Relaxed structures from a DFT study of the gas-phase ligand exchange TiBr4 + AlCl3 → TiBr3Cl + AlBrCl2

They can include metastable forms and fragments. Learned potentials proposed many of the starting structures.

A free molecule (4 Br and 1 Ti atoms, singlet), relaxed in ωB97X-D3(BJ):
5
pbc="F F F"
Ti 0 -0.001 0.001
Br -0.212 1.037 2.041
Br -1.117 1.224 -1.592
Br -0.895 -2.115 0.119
Br 2.223 -0.145 -0.569

A free molecule (3 Br, 1 Cl and 1 Ti atoms, singlet), relaxed in ωB97X-D3(BJ):
5
pbc="F F F"
Ti 0.02 0.013 0.024
Br -0.986 1.706 -1.164
Br -1.592 -1.26 1.058
Br 1.219 -1.315 -1.421
Cl 1.339 0.855 1.504

The products' complex (1 Al, 4 Br, 3 Cl and 1 Ti atoms, singlet), relaxed in ωB97X-D3(BJ):
9
pbc="F F F"
Ti 0.745 -0.971 0.797
Br 0.688 -1.229 3.1
Br -2.524 0.368 -2.044
Br -0.571 -2.631 -0.027
Br 2.936 -1.649 0.478
Al -0.861 1.424 -0.987
Cl -0.852 0.859 1.161
Cl -0.616 3.478 -1.205
Cl 1.054 0.351 -1.273

An intermediate (1 Al, 4 Br, 3 Cl and 1 Ti atoms, singlet), relaxed in ωB97X-D3(BJ):
9
pbc="F F F"
Ti -1.307 -0.699 0.084
Br -1.4 -0.24 2.312
Br -3.254 0.045 -0.923
Br -1.774 -2.97 -0.004
Br 1.106 -1.37 -0.47
Al 1.73 0.919 -0.264
Cl 2.331 1.293 1.695
Cl 2.934 1.493 -1.861
Cl -0.366 1.53 -0.568
